Relaxed structures: P-3m1 MgCl2(0001) on P21/m V2O5(001)

2 cells of MgCl2(0001) on 1 of V2O5(001), with [11-20] along [010]; the film is strained by −0.2% and −1.8% in the plane and +1.4% along its normal. The learned potential PET-MAD placed the film on the substrate, for up to three pairs of terminations. DFT then relaxed up to 6 Å on each side of the interface, with the rest of the substrate held and the rest of the film rigid, and the same atoms of each slab alone.

The interface (16 Cl, 8 Mg, 30 O and 12 V atoms), relaxed in r2SCAN+rVV10:
66
Lattice="3.549 0 0 0 6.2482 0 0 0 57.6" pbc="T T F"
O 2.665 1.88 6.878
O 2.66 5.883 8.26
V 2.663 1.484 8.382
O 0.885 1.509 8.995
O 2.659 3.382 9.124
V 2.659 4.907 9.68
O 0.885 5.21 10.141
O 2.659 0.82 10.623
V 0.884 1.134 11.068
O 0.885 2.663 11.597
O 2.659 4.529 11.769
V 0.884 4.567 12.373
O 0.887 0.152 12.5
O 2.662 1.953 13.87
O 0.887 4.147 13.88
O 2.662 5.948 15.251
V 2.662 1.554 15.395
O 0.887 1.559 15.995
O 2.662 3.425 16.149
V 2.662 4.974 16.681
O 0.887 5.287 17.152
O 2.662 0.85 17.595
V 0.887 1.163 18.066
O 0.887 2.712 18.598
O 2.662 4.577 18.752
V 0.887 4.583 19.352
O 0.887 0.189 19.496
O 2.662 1.99 20.867
O 0.887 4.184 20.877
O 2.663 6.008 22.245
V 2.662 1.605 22.38
O 0.888 1.628 22.98
O 2.663 3.498 23.137
V 2.663 5.032 23.67
O 0.888 5.35 24.136
O 2.662 0.932 24.593
V 0.888 1.24 25.06
O 0.888 2.775 25.601
O 2.663 4.651 25.744
V 0.889 4.673 26.346
O 0.888 0.276 26.491
O 0.89 4.253 27.845
Cl 0.901 0.12 30.266
Cl 2.675 3.223 30.282
Mg 0.901 4.279 31.647
Mg 2.676 1.157 31.665
Cl 0.901 2.203 33.048
Cl 2.676 5.324 33.034
Cl 2.688 1.152 36.155
Cl 0.913 4.276 36.155
Mg 0.914 2.197 37.538
Mg 2.688 5.321 37.538
Cl 0.913 0.118 38.918
Cl 2.687 3.243 38.918
Cl 2.688 1.152 42.08
Cl 0.913 4.276 42.08
Mg 0.914 2.197 43.462
Mg 2.688 5.321 43.462
Cl 0.913 0.118 44.843
Cl 2.687 3.243 44.843
Cl 2.681 1.168 47.949
Cl 0.907 4.292 47.949
Mg 0.906 2.212 49.327
Mg 2.68 5.336 49.327
Cl 0.908 0.132 50.718
Cl 2.682 3.256 50.718

The strained slab of P-3m1 MgCl2(0001) alone (16 Cl and 8 Mg atoms), relaxed in r2SCAN+rVV10:
24
Lattice="3.549 0 0 0 6.2482 0 0 0 33.6" pbc="T T F"
Cl 0.918 0.147 6.561
Cl 2.693 3.272 6.563
Mg 2.692 1.194 7.95
Mg 0.918 4.319 7.952
Cl 0.918 2.236 9.33
Cl 2.694 5.362 9.332
Cl 2.701 1.176 12.476
Cl 0.927 4.3 12.476
Mg 0.927 2.221 13.859
Mg 2.701 5.345 13.859
Cl 0.926 0.143 15.239
Cl 2.701 3.267 15.239
Cl 2.701 1.176 18.401
Cl 0.927 4.3 18.401
Mg 0.927 2.221 19.783
Mg 2.701 5.345 19.783
Cl 0.926 0.143 21.164
Cl 2.701 3.267 21.164
Cl 2.695 1.192 24.27
Cl 0.92 4.316 24.27
Mg 0.919 2.236 25.648
Mg 2.693 5.36 25.648
Cl 0.921 0.156 27.039
Cl 2.695 3.281 27.039
